Relaxed surfaces of Ba3Rb2Si4Te4O24 (R-3)

Miller indices refer to the conventional cell with roughly a = 5.0 Å, c = 71.9 Å. A slab's termination, or an adsorbate's site, needn't be the most stable one. Unless it was free, the lattice is the bulk crystal's, which may come from another functional.

A (0001) slab (3 Ba, 24 O, 2 Rb, 4 Si and 4 Te atoms), relaxed in r2SCAN+rVV10:
37
Lattice="4.9994 0 0 -2.4997 4.3296 0 0 0 38.7436" pbc="T T F"
Rb 0 0 7.98
O 3.03 0.078 9.633
O 1.053 1.667 9.633
O 3.417 2.585 9.633
Si 2.5 1.443 10.686
Te 0 2.886 10.692
O 1.938 0.082 11.739
O 3.96 1.637 11.739
O 1.601 2.611 11.739
Ba 0 0 13.587
O 0.901 1.722 15.432
O -1.459 2.688 15.432
O 0.558 4.249 15.432
Te 2.5 1.443 16.48
Si 0 2.886 16.48
O -0.901 1.722 17.528
O 1.459 2.688 17.528
O -0.558 4.249 17.528
Ba 0 0 19.372
O 3.057 0.08 21.215
O 1.041 1.642 21.215
O 3.401 2.608 21.215
Si 2.5 1.443 22.264
Te 0 2.886 22.264
O 1.942 0.08 23.312
O 3.959 1.642 23.312
O 1.598 2.608 23.312
Ba 0 0 25.156
O 0.898 1.719 27.005
O -1.46 2.692 27.005
O 0.562 4.248 27.005
Te 2.5 1.443 28.051
Si 0 2.886 28.058
O -0.917 1.745 29.11
O 1.447 2.663 29.11
O -0.53 4.251 29.11
Rb 0 0 30.764

A (11-20) slab (15 Ba, 120 O, 10 Rb, 20 Si and 20 Te atoms), relaxed in r2SCAN+rVV10 with the first 61 atoms held:
185
Lattice="8.6592 0 0 2.8864 23.9255 0 0 0 28.0186" pbc="T T F"
O 2.968 14.185 12.03
O 8.74 1.844 12.068
O 8.579 7.632 12.072
O 2.806 19.985 12.068
O 2.608 1.844 12.411
O 6.048 7.632 12.409
O 5.461 14.185 12.429
O 8.938 19.985 12.411
O 2.692 7.632 12.548
O 5.971 1.844 12.55
O 8.89 14.185 12.57
O 5.574 19.985 12.55
O 6.986 9.741 12.949
O 1.641 3.94 12.969
O 4.524 16.293 12.971
O 9.904 22.082 12.969
O 6.937 3.94 13.108
O 1.755 9.741 13.09
O 9.828 16.293 13.11
O 4.608 22.082 13.108
O 7.296 16.293 13.447
O 4.41 3.94 13.451
O 4.248 9.741 13.489
O 7.136 22.082 13.451
Ba 0 0 14.009
Te 2.886 2.892 14.009
Si 5.773 2.892 14.009
Ba 8.659 5.784 14.009
Si 2.886 8.679 14.009
Te 5.773 8.684 14.009
Rb 8.659 11.422 14.009
Rb 2.886 12.504 14.009
Te 5.773 15.242 14.009
Si 8.659 15.247 14.009
Ba 2.886 18.141 14.009
Si 5.773 21.033 14.009
Te 8.659 21.033 14.009
O 7.297 14.185 14.53
O 4.41 1.844 14.567
O 4.25 7.632 14.571
O 7.136 19.985 14.567
O 6.937 1.844 14.911
O 1.718 7.632 14.909
O 9.791 14.185 14.929
O 4.608 19.985 14.911
O 1.641 1.844 15.05
O 7.021 7.632 15.047
O 9.904 19.985 15.05
O 4.56 14.185 15.069
O 2.656 9.741 15.449
O 5.971 3.94 15.469
O 8.854 16.293 15.471
O 5.575 22.082 15.469
O 2.608 3.94 15.608
O 6.084 9.741 15.59
O 5.498 16.293 15.61
O 8.938 22.082 15.608
O 2.966 16.293 15.947
O 8.739 3.94 15.951
O 8.578 9.741 15.989
O 2.806 22.082 15.951
O 6.724 8.619 7.572
O 2.032 8.494 7.713
Rb 8.865 10.226 7.712
Rb 2.762 14.128 7.705
O 1.744 3.637 7.809
O 4.659 16.186 7.847
O 9.801 21.842 7.839
O 9.747 16.223 8.043
O 6.856 3.768 8.058
O 4.696 21.929 8.058
O 4.247 9.733 8.545
O 4.382 4.358 8.747
Ba 8.537 5.596 8.707
O 7.155 22.548 8.769
Ba 3.066 23.721 8.809
O 7.377 14.497 8.949
O 7.289 16.874 8.85
Si 2.87 8.528 9.033
Ba 2.734 18.108 9.012
O 4.485 2.008 9.131
Te 2.939 3.172 9.074
Si 5.774 3.275 9.087
Te 5.704 8.649 9.059
Te 5.846 15.659 9.113
Si 8.677 15.743 9.111
O 7.059 20.192 9.148
Si 5.768 21.438 9.1
Te 8.601 21.356 9.092
O 4.231 7.47 9.373
O 6.837 1.862 9.939
O 9.666 14.334 9.894
O 4.696 20.033 9.936
O 1.8 1.854 10.01
O 4.715 14.32 9.966
O 9.746 20.041 10.016
O 1.79 7.412 10.052
O 6.931 7.539 10.089
O 2.571 9.659 10.329
O 5.974 4.03 10.615
O 6.101 9.742 10.57
O 8.932 16.492 10.626
O 5.548 22.204 10.617
O 2.582 4.001 10.727
O 8.96 22.181 10.742
O 5.469 16.446 10.77
O 8.746 3.907 10.895
O 8.57 9.672 10.869
Rb 7.461 12.467 10.933
O 2.979 16.275 10.91
O 2.799 22.06 10.913
Rb 4.159 11.59 11.091
Ba 4.346 0.189 11.331
Ba 7.216 18.295 11.442
Si 1.435 2.882 11.516
Te 7.222 2.877 11.508
Ba 4.303 5.855 11.516
Te 1.432 8.637 11.494
Si 7.225 8.655 11.51
Si 4.337 15.249 11.55
Te 10.108 15.237 11.535
Te 4.325 21.028 11.528
Si 10.104 21.043 11.538
Si 1.442 2.883 16.48
Te 7.22 2.898 16.49
Te 1.438 8.689 16.484
Si 7.209 8.676 16.469
Si 4.32 15.271 16.509
Te 10.114 15.289 16.525
Ba 7.242 18.07 16.503
Te 4.324 21.049 16.51
Si 10.111 21.043 16.502
Ba 4.33 5.63 16.576
Ba 7.2 23.736 16.688
Rb 7.386 12.335 16.928
O 8.747 1.865 17.106
O 8.567 7.651 17.109
Rb 4.085 11.459 17.086
O 2.8 20.018 17.123
O 6.076 7.479 17.249
O 2.976 14.253 17.15
O 2.586 1.744 17.276
O 8.964 19.925 17.292
O 5.998 1.721 17.402
O 2.613 7.434 17.393
O 5.445 14.183 17.448
O 5.572 19.895 17.403
O 8.974 14.267 17.69
O 4.614 16.386 17.93
O 1.8 3.885 18.002
O 9.755 16.513 17.967
O 9.746 22.071 18.009
O 6.849 3.892 18.082
O 1.88 9.591 18.124
O 6.83 9.605 18.053
O 4.709 22.064 18.08
O 7.315 16.456 18.645
Si 5.777 2.488 18.918
Te 2.945 2.569 18.926
O 4.486 3.734 18.87
Si 2.869 8.183 18.907
Te 5.7 8.267 18.905
Si 5.771 20.651 18.932
Te 8.607 20.754 18.944
O 7.06 21.917 18.888
Ba 8.811 5.818 19.007
Te 5.842 15.277 18.96
Si 8.675 15.398 18.986
O 4.168 9.429 19.069
Ba 8.48 0.204 19.21
O 4.39 1.378 19.25
O 4.256 7.052 19.169
Ba 3.009 18.329 19.312
O 7.163 19.567 19.272
O 7.299 14.192 19.473
O 6.849 1.997 19.96
O 1.799 7.702 19.975
O 4.69 20.158 19.96
O 1.744 2.084 20.18
O 6.886 7.739 20.171
O 9.802 20.289 20.21
Rb 8.784 9.797 20.314
Rb 2.681 13.7 20.307
O 9.514 15.431 20.305
O 4.822 15.306 20.447

A (11-26) slab (15 Ba, 120 O, 10 Rb, 20 Si and 20 Te atoms), relaxed in r2SCAN+rVV10 with the first 69 atoms held:
185
Lattice="8.6592 0 0 2.8864 24.4422 0 0 0 28.6714" pbc="T T F"
O 2.692 6.747 12.019
Rb 7.216 11.728 12
O 4.41 2.949 12.149
O 9.904 19.35 12.101
O 2.966 15.553 12.224
Te 2.886 1.808 12.48
Si 5.773 1.809 12.48
Si 4.33 14.413 12.561
Te 10.102 14.408 12.56
O 4.41 0.668 12.812
O 6.986 8.729 12.844
O 2.968 13.267 12.853
O 5.575 21.316 12.94
O 1.755 8.7 12.981
O 6.937 0.598 13.148
Ba 8.659 4.64 13.072
O 8.938 21.288 13.076
O 5.461 13.186 13.243
Ba 7.216 17.246 13.153
O 1.641 0.569 13.284
O 4.248 8.619 13.372
O 8.89 13.157 13.381
O 2.806 21.218 13.412
Si 2.886 7.473 13.664
Te 5.773 7.478 13.665
Te 4.33 20.078 13.744
Si 10.102 20.077 13.744
O 4.25 6.333 14
O 5.971 2.536 14.123
O 2.806 18.937 14.076
Rb 8.659 10.158 14.225
O 4.524 15.139 14.205
O 2.608 2.508 14.259
O 1.718 6.264 14.33
O 9.828 15.11 14.341
Ba 7.216 22.908 14.336
Rb 2.886 11.217 14.446
O 8.938 18.867 14.412
O 7.021 6.236 14.466
O 5.574 18.839 14.548
O 8.739 2.437 14.596
O 7.296 15.041 14.671
Si 1.443 1.297 14.927
Te 7.216 1.297 14.927
Te 5.773 13.897 15.006
Si 8.659 13.902 15.007
O 0.08 0.157 15.259
O 2.656 8.218 15.291
O 7.297 12.756 15.3
O 6.084 8.189 15.428
O 9.904 20.805 15.387
Ba 4.33 4.128 15.519
O 4.608 20.777 15.523
O 2.608 0.087 15.595
Ba 2.886 16.735 15.599
O 5.971 0.058 15.731
O 9.791 12.674 15.69
O 8.578 8.107 15.819
O 4.56 12.646 15.828
O 7.136 20.706 15.859
Te 1.443 6.966 16.112
Si 7.216 6.962 16.111
Si 5.773 19.566 16.191
Te 8.659 19.566 16.191
O 8.579 5.822 16.447
O 7.136 18.426 16.523
O 1.641 2.025 16.57
Rb 4.33 9.646 16.672
O 8.854 14.627 16.652
O 6.695 8.751 7.363
O 1.895 8.166 7.526
O 5.424 22.264 7.885
Rb 8.917 10.193 8.042
O 9.104 22.118 8.036
Ba 8.958 5.681 8.225
O 4.135 9.427 8.445
Rb 2.731 14.025 8.554
O 2.778 20.25 8.737
Si 2.862 8.169 8.773
Te 5.685 8.375 8.805
O 6.19 3.386 8.896
O 4.255 7.082 8.867
O 4.673 15.891 9.033
Te 4.298 21.419 9.015
Si 10.109 21.424 9.036
O 2.819 22.616 9.009
O 2.228 3.526 9.076
Ba 7.449 23.551 9.063
O 9.69 15.902 9.258
O 6.966 7.132 9.579
O 9.17 19.932 9.594
O 5.39 19.974 9.65
O 1.866 6.862 9.677
O 8.791 1.51 9.986
O 7.348 14.037 9.974
O 8.628 3.897 10.149
Te 7.22 2.602 10.158
Si 1.443 2.691 10.177
O 2.492 9.091 10.197
Te 5.829 15.202 10.24
O 7.276 16.419 10.188
Si 8.649 15.257 10.263
Ba 2.579 17.872 10.283
Ba 4.059 4.976 10.486
O 6.029 9.173 10.489
O 2.518 1.288 10.653
O 9.787 21.979 10.655
O 6.076 1.163 10.769
O 8.538 9.028 10.774
O 9.689 13.771 10.797
O 4.647 21.93 10.802
O 4.66 13.759 10.863
O 7.118 21.709 10.917
Si 7.176 7.928 11.229
Te 1.392 7.908 11.252
Rb 3.998 10.982 11.253
Si 5.743 20.577 11.301
Te 8.626 20.564 11.305
O 8.519 6.82 11.628
O 7.09 19.456 11.644
O 1.737 3.226 11.778
Ba 2.861 23.508 11.821
O 6.872 3.095 11.931
O 5.981 6.778 11.866
O 8.896 15.748 11.889
O 5.469 15.675 12.024
O 4.545 19.392 11.951
O 6.076 5.7 16.647
O 7.001 1.983 16.72
O 4.674 18.279 16.74
O 2.65 5.626 16.783
O 5.565 14.596 16.805
Ba 2.912 22.309 16.85
O 9.809 18.148 16.893
O 4.455 1.919 17.027
O 3.027 14.554 17.044
Te 2.92 0.811 17.366
Si 5.803 0.797 17.371
Rb 7.548 10.393 17.418
Si 4.37 13.447 17.443
Te 10.154 13.467 17.419
O 6.885 7.616 17.809
O 7.314 24.108 17.755
O 1.857 7.603 17.874
O 3.007 12.346 17.897
O 5.47 20.212 17.903
O 9.785 23.887 17.87
O 9.027 20.086 18.018
O 4.645 23.838 18.016
O 5.517 12.202 18.182
Ba 7.486 16.399 18.186
Ba 8.967 3.503 18.388
Si 2.896 6.117 18.408
Te 5.716 6.172 18.431
O 4.269 4.955 18.483
O 9.054 12.283 18.475
O 2.917 17.478 18.522
Si 10.103 18.683 18.495
Te 4.325 18.772 18.514
O 4.197 7.338 18.697
O 2.755 19.864 18.685
O 6.155 1.401 19.022
O 9.68 14.512 18.994
O 2.376 1.443 19.077
O 4.58 14.243 19.093
O 1.856 5.473 19.413
O 6.873 5.483 19.638
O 9.317 17.849 19.595
Ba 6.983 22.266 19.608
Si 4.323 24.392 19.635
O 2.954 23.201 19.662
Te 10.133 24.398 19.656
O 7.29 14.292 19.804
O 5.356 17.988 19.775
O 8.767 1.124 19.934
Te 5.861 13 19.866
Si 8.683 13.206 19.899
Rb 8.815 7.349 20.118
O 7.411 11.947 20.227
Ba 2.588 15.693 20.447
Rb 2.628 11.181 20.63
O 5.328 23.699 20.635
O 9.008 23.553 20.786
O 9.65 13.209 21.145
O 4.85 12.623 21.308

A (11-23) slab (15 Ba, 120 O, 10 Rb, 20 Si and 20 Te atoms), relaxed in r2SCAN+rVV10 with the first 78 atoms held:
185
Lattice="8.6592 0 0 -1.4432 24.0557 0 0 0 29.5993" pbc="T T F"
Ba 0 4.714 12.264
O 4.524 15.274 12.323
O 5.574 18.99 12.288
O 4.41 0.737 12.409
O 1.168 15.26 12.461
Si 2.886 7.593 12.564
Te 5.773 7.598 12.565
O 6.937 0.701 12.751
Rb 0 10.321 12.849
O 7.296 15.225 12.797
O 1.641 0.687 12.889
O 1.245 21.031 12.922
O 4.25 6.493 13.015
Rb 2.886 11.397 12.962
O 4.608 21.017 13.061
Si 0 14.125 13.247
Te 5.773 14.12 13.246
O 1.718 6.458 13.35
O 7.136 20.981 13.402
O 5.971 2.728 13.523
O 7.021 6.444 13.488
Ba 2.886 17.004 13.548
O 2.608 2.714 13.662
O 7.297 13.015 13.654
Te 0 19.881 13.848
Si 5.773 19.88 13.848
O 0.08 2.678 14.003
O 2.656 8.499 14.107
O 1.132 12.973 14.051
Ba 2.886 22.757 14.149
O 6.084 8.485 14.247
O 4.56 12.959 14.191
O 7.136 18.78 14.294
Si 1.443 1.578 14.449
Te 7.216 1.578 14.449
O -0.081 8.443 14.643
O 4.608 18.744 14.636
Ba 4.33 4.454 14.75
O 0.195 15.014 14.809
O 1.245 18.73 14.774
O 0.08 0.477 14.895
O 5.498 15 14.947
Te 1.443 7.338 15.051
Si 7.216 7.333 15.051
O 2.608 0.441 15.237
Rb 4.33 10.061 15.336
O 2.966 14.965 15.283
O 5.971 0.427 15.375
Rb 7.216 11.137 15.448
O 5.575 20.772 15.408
O -0.08 6.234 15.501
O 0.279 20.757 15.547
Te 1.443 13.861 15.733
Si 4.33 13.865 15.733
O 6.048 6.198 15.836
O 2.806 20.721 15.888
O 1.641 2.469 16.01
O 2.692 6.184 15.974
Ba 7.216 16.744 16.034
O 6.937 2.454 16.148
O 2.968 12.755 16.14
Si 1.443 19.621 16.334
Te 4.33 19.621 16.334
O 4.41 2.419 16.49
O 5.461 12.714 16.537
O 6.986 8.24 16.593
Ba 7.216 22.497 16.635
O 1.755 8.225 16.733
O 0.23 12.699 16.677
O 2.806 18.52 16.78
Te 2.886 1.318 16.935
Si 5.773 1.318 16.935
O 4.248 8.184 17.13
O 0.279 18.485 17.122
Ba 0 4.195 17.236
O 4.524 14.755 17.296
O 5.574 18.47 17.26
O 4.41 0.217 17.381
O 1.116 21.41 7.813
O 4.758 21.329 7.997
O 6.072 3.052 8.381
O 2.508 3.127 8.633
O 2.405 7.958 8.665
O 6.332 8.05 8.848
O 7.164 21.881 8.85
Ba 3.101 22.913 8.812
O 7.103 19.503 8.86
Te -0.021 20.682 9.007
Si 5.788 20.727 9.026
Rb 4.429 9.721 9.156
O 0.047 3.629 9.428
Ba 4.184 4.851 9.439
Rb 7.117 12.929 9.393
O 0.143 1.25 9.461
O 0.342 14.959 9.491
Te 7.258 2.409 9.572
Si 1.442 2.495 9.598
O 5.4 15.031 9.741
O 4.832 19.288 9.738
O -0.055 9.017 9.781
O 1.075 19.321 9.804
Te 1.371 7.837 10.134
Si 7.205 7.834 10.123
O 2.477 1.006 10.28
O -0.129 6.673 10.339
O 6.134 0.993 10.358
O 2.964 15.652 10.504
Ba 6.759 17.212 10.5
O 5.501 21.425 10.595
O 3.031 13.273 10.721
O 0.299 21.377 10.738
Te 1.506 14.48 10.784
Si 4.334 14.519 10.797
O 2.79 21.206 10.867
O 6.102 6.589 10.975
O 2.595 6.621 11.051
O 1.656 3.076 11.206
O 6.903 3.037 11.316
Si 1.416 20.108 11.367
Te 4.304 20.118 11.365
Ba 7.228 23.216 11.379
O 4.413 2.915 11.465
O 6.952 8.754 11.594
O 5.383 13.196 11.602
O 0.325 13.195 11.672
O 1.791 8.752 11.762
O 2.775 19.042 11.843
Te 2.894 1.816 11.948
Si 5.763 1.824 11.951
O 4.243 8.688 12.098
O 0.237 18.99 12.165
Si 2.884 7.082 17.49
Te 5.766 7.091 17.509
O 1.232 14.736 17.464
O 6.894 0.103 17.637
O 7.349 14.728 17.711
O 1.701 0.052 17.773
O 4.234 6.007 18.045
O 1.15 20.532 17.996
O 4.62 20.44 18.112
O 1.765 5.841 18.184
Si 0.034 13.66 18.193
Te 5.814 13.675 18.177
O 6.92 5.756 18.32
Rb -0.181 9.748 18.331
Rb 3.127 10.728 18.318
O 6.106 2.165 18.546
O 2.538 2.152 18.632
Ba 3.164 16.714 18.659
O 7.327 12.614 18.781
Te -0.032 19.221 18.807
Si 5.73 19.16 18.798
O 7.052 20.343 18.846
O 7.218 17.955 19.047
O 1.161 12.502 19.097
O 6.209 7.844 19.231
O 2.496 7.892 19.18
Si 1.459 0.724 19.335
Te 7.283 0.795 19.342
O 0.16 1.966 19.376
O 4.708 12.616 19.363
Ba 2.7 22.538 19.355
O 5.345 14.888 19.643
O -1.375 23.641 19.563
Ba 4.48 3.983 19.704
O 0.238 14.64 19.772
Si 7.193 6.376 19.89
Te 1.372 6.478 19.903
O 4.89 18.417 19.925
O -0.069 5.24 20.028
O 1.031 18.619 20.142
O -0.168 7.612 20.177
O 2.511 0.141 20.356
O 2.949 14.77 20.462
O 6.087 0.199 20.556
Te 1.518 13.495 20.672
Si 4.341 13.699 20.672
O 6.134 5.793 20.915
Ba 6.941 16.204 20.956
O 2.545 5.829 21.123
O 3.064 12.487 21.145
Rb 4.462 7.806 21.424
Rb 6.932 11.816 21.679
O 5.293 13.839 21.925
O 0.512 13.288 22.154

A (2-1-13) slab (15 Ba, 120 O, 10 Rb, 20 Si and 20 Te atoms), relaxed in r2SCAN+rVV10 with the first 79 atoms held:
185
Lattice="8.6592 0 0 -1.4432 24.0557 0 0 0 29.5345" pbc="T T F"
O 5.971 2.202 12.244
Si 0 15.684 12.302
Te 5.773 15.679 12.303
O 1.641 4.33 12.442
O 4.248 10.153 12.357
O 7.136 20.454 12.365
O 6.937 4.345 12.581
Rb 2.886 12.955 12.587
Rb 0 11.879 12.7
O 4.608 20.49 12.706
O 1.245 20.505 12.845
O 4.41 4.381 12.922
O 7.297 14.682 12.93
Si 2.886 9.151 12.985
Te 5.773 9.156 12.984
O 5.575 22.633 13.043
O 0.279 22.648 13.182
Ba 0 6.273 13.286
O 1.132 14.723 13.327
O 4.56 14.738 13.467
O 2.806 22.683 13.523
Te 2.886 3.396 13.586
Si 5.773 3.396 13.586
O 0.195 16.877 13.647
O 4.25 8.169 13.653
O 5.498 16.891 13.785
Ba 0 0.519 13.887
O 1.718 8.204 13.988
O 7.021 8.218 14.126
O 2.966 16.926 14.121
O 4.41 2.411 14.25
Si 1.443 21.699 14.187
Te 4.33 21.699 14.187
O 2.656 10.357 14.306
O 6.084 10.372 14.446
Ba 7.216 18.822 14.488
O 6.937 2.447 14.591
O 1.641 2.461 14.73
O -0.081 10.413 14.843
Te 1.443 15.939 14.789
Si 4.33 15.943 14.788
O 5.971 4.59 14.929
O 2.806 20.714 14.851
O 2.608 4.605 15.067
Rb 7.216 13.215 15.073
Rb 4.33 12.139 15.186
O 0.279 20.75 15.193
O 5.574 20.764 15.331
O 0.08 4.64 15.408
O 2.968 14.941 15.416
Te 1.443 9.416 15.47
Si 7.216 9.411 15.471
O 1.245 22.893 15.53
O 4.608 22.907 15.668
Ba 4.33 6.532 15.772
O 5.461 14.983 15.813
O 0.23 14.997 15.953
O 7.136 22.943 16.01
Si 1.443 3.656 16.072
Te 7.216 3.656 16.072
O -0.08 8.428 16.139
O 4.524 17.136 16.133
O 1.168 17.151 16.271
Ba 4.33 0.779 16.373
O 6.048 8.463 16.474
O 2.692 8.478 16.612
O 7.296 17.186 16.607
O 0.08 2.671 16.736
Te 0 21.959 16.673
Si 5.773 21.958 16.673
O 6.986 10.617 16.793
O 1.755 10.631 16.932
Ba 2.886 19.082 16.974
O 2.608 2.707 17.078
O 5.971 2.721 17.216
O 4.248 10.673 17.329
Si 0 16.203 17.275
Te 5.773 16.198 17.275
O 7.136 20.974 17.337
O 4.772 3.6 7.837
O 5.453 21.819 7.967
O 0.393 21.825 8.127
Te 2.8 2.865 8.586
O 0.322 16.169 8.554
Rb 7.117 14.045 8.729
O 5.412 16.215 8.723
Ba -1.236 23.575 8.736
O 2.806 22.575 8.782
Si 5.511 2.893 9.071
O 2.441 8.774 9.079
O 6.272 8.651 9.28
Si 1.435 21.496 9.269
Te 4.259 21.468 9.28
O 4.24 1.861 9.438
Rb 4.523 10.561 9.404
O 2.962 16.958 9.444
O 6.862 2.011 9.472
Ba 7.028 18.165 9.469
O 2.738 20.298 9.499
O 1.543 1.919 9.719
O -0.103 9.916 9.884
O 3.042 14.614 9.893
Te 1.519 15.791 9.866
Si 4.345 15.867 9.852
O 2.628 4.089 10.012
O 5.865 4.092 10.152
O 0.362 20.259 10.247
O 5.435 20.29 10.323
O 0.077 4.09 10.408
Si 7.211 8.824 10.525
Te 1.37 8.92 10.522
O 1.176 22.501 10.644
Ba 4.376 6.239 10.789
O 5.334 14.596 10.784
O 4.626 22.497 10.808
O -0.091 7.759 10.947
O 0.372 14.582 10.874
O 7.123 22.388 11.008
Si 1.424 3.134 11.108
Te 7.265 3.159 11.157
O 4.615 16.831 11.249
O 1.139 16.783 11.412
Ba 4.283 0.289 11.588
O 7.308 16.638 11.569
O 6.177 7.792 11.679
O 2.594 7.925 11.675
O 6.907 10.065 11.706
Te -0.008 21.418 11.726
Si 5.77 21.439 11.734
O 0.074 2.118 11.772
O 1.799 10.153 11.898
Ba 2.887 18.639 12.012
O 2.593 2.201 12.06
O 1.597 4.826 17.368
O 6.853 4.948 17.41
O 4.64 20.919 17.565
O 1.231 20.907 17.681
O 4.369 4.928 17.808
Si 2.87 9.633 17.924
Te 5.776 9.649 17.941
O 7.304 15.244 17.964
O 5.442 23.109 18.041
Rb 3.031 13.232 18.148
O 0.364 23.122 18.129
O 1.122 15.232 18.311
Rb -0.369 12.498 18.411
Si 5.654 3.994 18.46
O 4.604 15.318 18.515
O 4.23 8.689 18.638
O 0.284 17.466 18.569
O 5.442 17.557 18.611
Te 2.814 3.944 18.657
O 1.69 8.488 18.774
Ba 0.131 1.156 18.869
Ba 0.01 6.187 18.897
O 2.728 23.076 18.915
O 6.957 8.46 18.962
Si 1.451 21.816 19.128
Te 4.279 21.938 19.115
O 4.423 3.032 19.235
O 2.993 17.588 19.254
O 2.502 10.67 19.401
O 6.212 10.7 19.475
O 1.593 2.909 19.583
O 6.917 3.665 19.611
Ba 7.337 19.511 19.63
O 2.836 20.78 19.559
Te 1.51 16.467 19.708
Si 4.353 16.555 19.712
O 2.618 5.425 19.8
O 6.203 4.988 19.851
O 0.358 21.421 20.186
O 2.954 15.435 20.346
Si 7.212 9.334 20.404
Te 1.375 9.393 20.368
O -0.147 10.571 20.418
O 5.467 21.569 20.417
Ba 4.521 6.926 20.565
O -0.072 8.227 20.823
O 5.165 16.736 21.042
O 0.514 16.724 21.197
O 6.149 9.01 21.526
Rb 4.463 11.054 21.609
O 2.561 9.024 21.687
Rb 7.006 16.044 22.578

A (10-14) slab (9 Ba, 72 O, 6 Rb, 12 Si and 12 Te atoms), relaxed in r2SCAN+rVV10 with the first 43 atoms held:
111
Lattice="4.9994 0 0 0 24.6121 0 0 0 28.6789" pbc="T T F"
O 4.479 6.441 12.134
Si 2.5 18.077 12.212
O 3.959 19.143 12.159
O 3.02 11.062 12.336
O 3.54 22.973 12.311
Si 0 24.039 12.258
O 0.562 4.391 12.627
O 1.04 17.105 12.651
Rb 0 9.447 12.81
Ba 2.5 2.577 12.983
O 1.598 19.369 13.098
O 4.441 0.765 13.337
Te 2.5 12.447 13.57
O 4.1 13.534 13.591
O 3.401 17.331 13.59
Te 0 18.416 13.615
Si 0 5.729 13.707
O 1.44 6.815 13.682
O 0.558 23.339 13.829
O 3.538 4.757 14.142
O 0.919 11.493 14.121
Ba 2.5 21.566 14.339
O 1.462 13.762 14.537
O 4.08 7.026 14.558
O 4.441 19.792 14.85
O 3.56 11.704 14.997
Si 0 12.79 14.972
Te 0 0.103 15.064
O 1.598 1.188 15.089
O 0.899 4.985 15.088
Te 2.5 6.072 15.109
O 0.558 17.754 15.342
O 3.401 23.762 15.581
Ba 2.5 15.942 15.696
Rb 0 9.072 15.869
O 3.959 1.414 16.028
O 4.437 14.128 16.052
O 1.979 7.457 16.342
Si 0 19.093 16.421
O 1.459 20.158 16.368
Si 2.5 0.442 16.467
O 0.52 12.078 16.545
O 1.04 23.988 16.52
Rb 2.608 9.534 7.377
O 0.11 10.782 7.762
O 1.329 17.97 7.862
O 3.644 16.304 8.25
O 2.781 3.582 8.315
Si 4.986 17.243 8.508
Ba 4.632 1.662 8.875
O 4.075 18.525 9.024
O 1.993 0.233 9.309
O 1.646 12.498 9.387
Te 2.488 17.455 9.419
O 3.881 5.687 9.493
Te 0.052 11.453 9.454
O 0.903 16.301 9.519
Si 2.495 4.437 9.613
O 2.903 22.266 9.741
O 3.44 10.484 9.894
O 0.979 3.54 10.149
O 1.537 5.826 10.106
O 3.997 12.774 10.316
Ba 4.885 20.909 10.295
O 1.841 18.756 10.607
O 1.102 10.605 10.76
Si 2.528 11.768 10.774
Te 2.487 23.787 10.77
O 4.163 0.198 10.913
Te 4.971 5.001 10.879
O 3.398 3.86 10.973
O 3.118 16.743 11.058
Rb 2.508 7.935 11.166
O 0.888 22.815 11.381
Ba 0.028 14.915 11.692
O 1.954 13.103 11.816
O 1.512 0.373 11.989
O 3.488 18.146 16.69
O 3.045 5.416 16.863
Ba 4.971 3.604 16.987
O 4.111 20.316 17.298
Rb 2.492 10.584 17.513
O 1.881 1.776 17.621
O 1.601 14.659 17.706
Te 0.029 13.518 17.8
O 0.836 18.321 17.766
Si 2.471 6.751 17.905
O 3.897 7.914 17.919
Te 2.512 19.344 17.909
O 3.158 24.375 18.072
O 1.002 5.745 18.363
Ba 0.114 22.222 18.384
O 4.021 14.979 18.53
O 3.462 12.693 18.573
O 1.559 8.035 18.785
O 2.097 20.865 18.937
Si 2.505 14.082 19.066
O 4.096 2.218 19.16
Te 4.947 7.066 19.225
O 1.118 12.832 19.186
Te 2.512 1.064 19.26
O 3.354 6.021 19.292
O 3.006 18.286 19.37
O 0.924 24.606 19.655
Ba 0.367 16.857 19.804
Si 0.013 1.276 20.17
O 1.356 2.215 20.429
O 2.218 14.937 20.364
O 3.67 0.549 20.817
O 4.89 7.737 20.917
Rb 2.391 8.985 21.302
